Relaxed structures: F-43m CdSe(110) on P21/c SrBiO3(010)

2 cells of CdSe(110) on 1 of SrBiO3(010), with [001] along [100]; the film is strained by −1.9% and −2.9% in the plane and +2.6% along its normal. The learned potential PET-MAD placed the film on the substrate, for up to three pairs of terminations. DFT then relaxed up to 6 Å on each side of the interface, with the rest of the substrate held and the rest of the film rigid, and the same atoms of each slab alone.

The interface (16 Bi, 22 Cd, 48 O, 22 Se and 16 Sr atoms), relaxed in r2SCAN+rVV10:
124
Lattice="5.9366 0 0 0 8.4787 0 0 0 60.48" pbc="T T F"
O 2.196 4.132 6.538
O 2.017 0.178 6.612
O 5.594 2.022 7.197
Sr 3.011 6.359 7.209
Bi 0.302 4.194 7.285
Bi 0.252 0.072 7.593
Sr 3.162 2.161 7.584
O 0.532 6.455 7.652
O 4.297 8.163 8.44
O 4.075 4.813 8.828
O 1.095 3.921 9.302
O 0.988 0.391 9.474
O 3.486 2.247 10.176
Sr 5.824 6.309 10.152
Bi 2.954 0.021 10.499
Bi 2.941 4.277 10.454
Sr 0.01 2.209 10.796
O 2.315 6.28 10.76
O 4.687 4.677 11.641
O 4.83 7.989 11.775
O 1.862 3.75 12.226
O 1.718 0.437 12.36
Sr 3.046 6.366 13.221
O 5.32 2.019 13.275
Bi 0 0 13.531
Bi 0 4.239 13.531
Sr 2.891 2.113 13.841
O 0.617 6.46 13.786
O 4.218 8.042 14.701
O 4.075 4.729 14.835
O 1.107 0.489 15.286
O 1.25 3.802 15.421
O 3.585 2.22 16.336
Sr 5.859 6.352 16.281
Bi 2.968 0 16.591
Bi 2.968 4.239 16.591
O 2.352 6.259 16.846
Sr 0.078 2.127 16.901
O 4.687 4.677 17.762
O 4.83 7.989 17.896
O 1.862 3.75 18.347
O 1.718 0.437 18.481
Sr 3.046 6.366 19.341
O 5.32 2.019 19.396
Bi 0 0 19.651
Bi 0 4.239 19.651
O 0.617 6.46 19.907
Sr 2.891 2.113 19.961
O 4.218 8.042 20.822
O 4.075 4.729 20.956
O 1.107 0.489 21.407
O 1.25 3.802 21.541
Sr 5.859 6.352 22.402
O 3.585 2.22 22.456
Bi 2.968 0 22.712
Bi 2.968 4.239 22.712
Sr 0.078 2.127 23.022
O 2.352 6.259 22.967
O 4.687 4.677 23.882
O 4.83 7.989 24.016
O 1.862 3.75 24.467
O 1.718 0.437 24.602
O 5.397 2.125 25.428
Bi 0.004 -0.001 25.735
Bi 0.004 4.207 25.704
Sr 3.029 6.359 25.719
O 0.472 6.311 25.876
Sr 2.932 2.089 26.119
O 4.218 4.441 26.83
O 4.201 8.267 26.86
O 1.255 3.817 27.279
O 1.201 0.336 27.364
O 2.852 6.339 28.23
O 3.621 2.107 28.43
Sr 0.29 6.362 28.499
Sr 0.075 2.101 28.768
Bi 3.235 4.262 28.942
Bi 3.238 8.426 28.974
O 5.206 4.418 29.667
O 5.213 8.279 29.691
Se 1.589 2.117 31.487
Se 1.75 6.343 31.488
Cd 0.073 4.316 31.723
Cd 0.089 8.385 31.734
Cd 2.909 2.115 33.743
Se 4.475 4.229 33.824
Cd 2.918 6.351 33.821
Se 4.473 8.475 33.823
Cd 5.913 0.009 36.021
Se 1.543 2.111 36.005
Cd 5.917 4.215 36.022
Se 1.504 6.353 36.033
Cd 2.946 2.112 38.234
Se 4.489 4.232 38.234
Cd 2.946 6.351 38.234
Se 4.489 8.471 38.234
Se 1.521 2.112 40.45
Se 1.521 6.351 40.45
Cd 5.915 4.231 40.45
Cd 5.915 8.471 40.45
Cd 2.946 2.112 42.666
Se 4.489 4.232 42.666
Cd 2.946 6.351 42.666
Se 4.489 8.471 42.666
Se 1.521 2.112 44.882
Cd 5.915 4.231 44.882
Se 1.521 6.351 44.882
Cd 5.915 8.471 44.882
Cd 2.946 2.112 47.099
Se 4.489 4.232 47.098
Cd 2.946 6.351 47.099
Se 4.489 8.471 47.098
Cd 0.027 -0.001 49.257
Cd 0.027 4.239 49.257
Se 1.572 2.12 49.353
Se 1.572 6.36 49.353
Se 4.49 0.009 51.447
Se 4.49 4.248 51.447
Cd 2.942 2.128 51.656
Cd 2.943 6.367 51.656
Cd 0.451 0.009 53.19
Cd 0.451 4.249 53.19
Se 1.692 2.129 53.949
Se 1.692 6.368 53.949

The strained slab of F-43m CdSe(110) alone (22 Cd and 22 Se atoms), relaxed in r2SCAN+rVV10:
44
Lattice="5.9366 0 0 0 8.4787 0 0 0 35.84" pbc="T T F"
Se 1.71 2.127 6.638
Se 1.71 6.366 6.637
Cd 0.469 0.007 7.397
Cd 0.469 4.247 7.397
Cd 2.961 2.126 8.93
Cd 2.962 6.365 8.929
Se 4.508 0.006 9.141
Se 4.508 4.246 9.141
Se 1.589 2.118 11.233
Se 1.589 6.358 11.232
Cd 0.044 4.237 11.328
Cd 0.044 8.476 11.328
Cd 2.963 2.109 13.488
Se 4.506 4.23 13.487
Cd 2.963 6.349 13.488
Se 4.506 8.469 13.487
Se 1.538 2.11 15.703
Cd 5.931 4.229 15.704
Se 1.538 6.349 15.703
Cd 5.931 8.469 15.704
Cd 2.963 2.109 17.92
Se 4.506 4.23 17.919
Cd 2.963 6.349 17.92
Se 4.506 8.469 17.919
Se 1.538 2.11 20.136
Cd 5.931 4.229 20.136
Se 1.538 6.349 20.136
Cd 5.931 8.469 20.136
Cd 2.963 2.109 22.352
Se 4.506 4.23 22.352
Cd 2.963 6.349 22.352
Se 4.506 8.469 22.352
Cd 0.043 4.237 24.511
Cd 0.043 8.476 24.511
Se 1.589 2.118 24.606
Se 1.589 6.357 24.606
Se 4.507 0.006 26.701
Se 4.507 4.246 26.701
Cd 2.959 2.126 26.91
Cd 2.959 6.365 26.91
Cd 0.467 0.007 28.443
Cd 0.467 4.247 28.443
Se 1.708 2.127 29.203
Se 1.708 6.366 29.203

The interface (16 Bi, 22 Cd, 48 O, 22 Se and 16 Sr atoms), relaxed in r2SCAN+rVV10:
124
Lattice="5.9366 0 0 0 8.4787 0 0 0 61.44" pbc="T T F"
O 4.599 4.269 6.814
O 1.898 3.98 7.102
Sr 3.134 6.045 7.601
Bi 0.159 0.109 8.048
Sr 3.337 2.408 8.149
Bi 0.197 4.249 8.094
O 0.584 6.333 8.292
O 4.066 8.331 8.351
O 5.718 2.246 8.621
O 4.115 4.814 9.459
O 0.832 0.131 10.053
O 1.094 4.112 10.08
O 3.363 2.263 10.754
Sr 5.891 6.328 10.813
Bi 2.847 0.009 11.079
Bi 2.949 4.298 11.11
Sr 5.91 2.176 11.256
O 2.368 6.308 11.437
O 4.687 4.677 12.248
O 4.83 7.989 12.382
O 1.862 3.75 12.833
O 1.718 0.437 12.967
Sr 3.046 6.366 13.828
O 5.32 2.019 13.883
Bi 0 0 14.138
Bi 0 4.239 14.138
Sr 2.891 2.113 14.448
O 0.617 6.46 14.393
O 4.218 8.042 15.308
O 4.075 4.729 15.443
O 1.107 0.489 15.894
O 1.25 3.802 16.028
O 3.585 2.22 16.943
Sr 5.859 6.352 16.888
Bi 2.968 0 17.198
Bi 2.968 4.239 17.198
Sr 0.078 2.127 17.508
O 2.352 6.259 17.454
O 4.687 4.677 18.369
O 4.83 7.989 18.503
O 1.862 3.75 18.954
O 1.718 0.437 19.088
Sr 3.046 6.366 19.949
O 5.32 2.019 20.003
Bi 0 0 20.259
Bi 0 4.239 20.259
O 0.617 6.46 20.514
Sr 2.891 2.113 20.569
O 4.218 8.042 21.429
O 4.075 4.729 21.563
O 1.107 0.489 22.014
O 1.25 3.802 22.148
Sr 5.859 6.352 23.009
O 3.585 2.22 23.064
Bi 2.968 0 23.319
Bi 2.968 4.239 23.319
Sr 0.078 2.127 23.629
O 2.352 6.259 23.574
O 4.687 4.677 24.489
O 4.83 7.989 24.623
O 1.862 3.75 25.075
O 1.718 0.437 25.209
Sr 3.108 6.406 26.117
O 5.445 2.021 26.165
Bi 0.033 4.286 26.41
Bi 0.037 8.459 26.351
Sr 2.981 2.026 26.564
O 0.676 6.443 26.596
O 4.341 8.098 27.565
O 4.095 4.977 27.934
O 1.244 0.366 28.086
O 1.151 3.996 28.374
O 3.615 2.274 28.824
Sr 5.82 6.52 29.065
Sr 5.909 2.014 29.345
Bi 2.923 4.153 29.521
Bi 2.869 0.176 29.668
O 2.001 6.588 30.257
O 1.868 1.644 30.792
O 5.091 8.397 30.759
Se 5.507 4.149 31.992
Cd 1.375 6.124 32.225
Se 5.649 8.267 32.469
Cd 1.093 2.087 32.702
Cd 4.34 4.197 34.316
Se 2.564 6.138 34.533
Cd 3.927 8.34 34.49
Se 2.696 2.131 34.697
Se 5.529 4.124 36.687
Se 5.524 8.341 36.651
Cd 1.103 1.996 36.78
Cd 1.134 6.225 36.752
Se 2.603 1.993 38.926
Cd 4.146 4.112 38.926
Se 2.603 6.232 38.926
Cd 4.146 8.351 38.926
Cd 1.178 1.992 41.142
Se 5.571 4.112 41.142
Cd 1.178 6.232 41.142
Se 5.571 8.352 41.142
Se 2.603 1.993 43.358
Cd 4.146 4.112 43.358
Se 2.603 6.232 43.358
Cd 4.146 8.351 43.358
Cd 1.178 1.992 45.574
Se 5.571 4.112 45.574
Cd 1.178 6.232 45.574
Se 5.571 8.352 45.574
Se 2.603 1.993 47.79
Cd 4.146 4.112 47.791
Se 2.603 6.232 47.79
Cd 4.146 8.351 47.791
Cd 1.129 2 49.949
Cd 1.129 6.239 49.949
Se 5.52 4.12 50.045
Se 5.52 8.36 50.045
Se 2.602 2.009 52.139
Se 2.602 6.248 52.139
Cd 4.15 4.128 52.348
Cd 4.15 8.367 52.348
Cd 0.705 2.01 53.882
Cd 0.705 6.249 53.882
Se 5.4 4.129 54.641
Se 5.4 8.368 54.641
